Relaxed crystal structures

K2AgVS4 (Fddd), relaxed in r2SCAN+rVV10:
{"group": "Fddd", "origin": 2, "cell": {"a": 5.679, "b": 12.732, "c": 22.84}, "sites": [["V", "8a", 0.125, 0.125, 0.125], ["Ag", "8b", 0.625, 0.125, 0.125], ["K", "16g", 0.125, 0.125, 0.4462], ["S", "32h", 0.3326, 0.2274, 0.0689]]}

K2AgVS4 (Fddd), no spin, relaxed in r2SCAN+rVV10:
{"group": "Fddd", "origin": 2, "cell": {"a": 5.762, "b": 12.812, "c": 21.949}, "sites": [["Ag", "8a", 0.125, 0.125, 0.125], ["V", "8b", 0.625, 0.125, 0.125], ["K", "16g", 0.125, 0.125, 0.443], ["S", "32h", 0.4212, 0.2267, 0.0667]]}

NaVN2 (P4/nmm), relaxed in r2SCAN+rVV10:
{"group": "P4/nmm", "origin": 2, "cell": {"a": 3.684, "c": 7.381}, "sites": [["Na", "2c", 0.25, 0.25, 0.8575], ["V", "2c", 0.25, 0.25, 0.4067], ["N", "2b", 0.75, 0.25, 0.5], ["N", "2c", 0.25, 0.25, 0.186]]}

NaVN2 (C2/c), relaxed in r2SCAN+rVV10:
{"group": "C2/c", "cell": {"a": 7.055, "b": 9.437, "c": 5.147, "beta": 121.36}, "sites": [["Na", "4e", 0, 0.3142, 0.25], ["V", "4e", 0, -0.009, 0.25], ["N", "8f", 0.1452, -0.0967, 0.0869]]}

KVN2 (P4/nmm), relaxed in r2SCAN+rVV10:
{"group": "P4/nmm", "origin": 2, "cell": {"a": 3.795, "c": 7.946}, "sites": [["K", "2c", 0.25, 0.25, 0.8478], ["V", "2c", 0.25, 0.25, 0.4199], ["N", "2b", 0.75, 0.25, 0.5], ["N", "2c", 0.25, 0.25, 0.2157]]}

K2NbVN4 (Pmma), relaxed in r2SCAN+rVV10:
{"group": "Pmma", "cell": {"a": 5.517, "b": 5.51, "c": 8.19}, "sites": [["V", "2e", 0.25, 0, 0.0791], ["Nb", "2f", 0.25, 0.5, 0.9113], ["N", "4g", 0, 0.2411, 0], ["N", "2e", 0.25, 0, 0.2768], ["N", "2f", 0.25, 0.5, 0.6953], ["K", "2e", 0.25, 0, 0.645], ["K", "2f", 0.25, 0.5, 0.3538]]}

RbVN2 (P4/nmm), relaxed in r2SCAN+rVV10:
{"group": "P4/nmm", "origin": 2, "cell": {"a": 3.835, "c": 8.349}, "sites": [["Rb", "2c", 0.25, 0.25, 0.8505], ["V", "2c", 0.25, 0.25, 0.4264], ["N", "2b", 0.75, 0.25, 0.5], ["N", "2c", 0.25, 0.25, 0.2322]]}

KNaV2N4 (Pmma), relaxed in r2SCAN+rVV10:
{"group": "Pmma", "cell": {"a": 5.293, "b": 5.298, "c": 7.711}, "sites": [["V", "2e", 0.25, 0, 0.0836], ["V", "2f", 0.25, 0.5, 0.9125], ["N", "4g", 0, 0.2511, 0], ["N", "2e", 0.25, 0, 0.2935], ["N", "2f", 0.25, 0.5, 0.7007], ["K", "2e", 0.25, 0, 0.6446], ["Na", "2f", 0.25, 0.5, 0.3442]]}

KNaV2N4 (P21/m), relaxed in r2SCAN+rVV10:
{"group": "P2_1/m", "cell": {"a": 7.488, "b": 3.727, "c": 7.661, "beta": 90.46}, "sites": [["K", "2e", 0.1234, 0.25, 0.148], ["Na", "2e", 0.6171, 0.25, 0.1479], ["V", "2e", 0.132, 0.25, 0.58], ["V", "2e", 0.619, 0.25, 0.5932], ["N", "2e", 0.1488, 0.25, 0.7912], ["N", "2e", 0.3774, 0.25, 0.4884], ["N", "2e", 0.6068, 0.25, 0.8057], ["N", "2e", 0.8731, 0.25, 0.5133]]}

KNaV2N4 (I-4), relaxed in r2SCAN+rVV10:
{"group": "I-4", "cell": {"a": 5.395, "c": 8.032}, "sites": [["V", "2a", 0, 0, 0], ["V", "2c", 0, 0.5, 0.25], ["K", "2b", 0, 0, 0.5], ["Na", "2d", 0, 0.5, 0.75], ["N", "8g", 0.1155, 0.2447, 0.1293]]}

KNaV2N4 (P4/nmm), relaxed in r2SCAN+rVV10:
{"group": "P4/nmm", "origin": 2, "cell": {"a": 3.742, "c": 15.345}, "sites": [["K", "2c", 0.25, 0.25, 0.9216], ["Na", "2c", 0.25, 0.25, 0.4311], ["V", "2c", 0.25, 0.25, 0.2194], ["V", "2c", 0.25, 0.25, 0.6944], ["N", "4f", 0.75, 0.25, 0.2623], ["N", "2c", 0.25, 0.25, 0.1135], ["N", "2c", 0.25, 0.25, 0.5885]]}
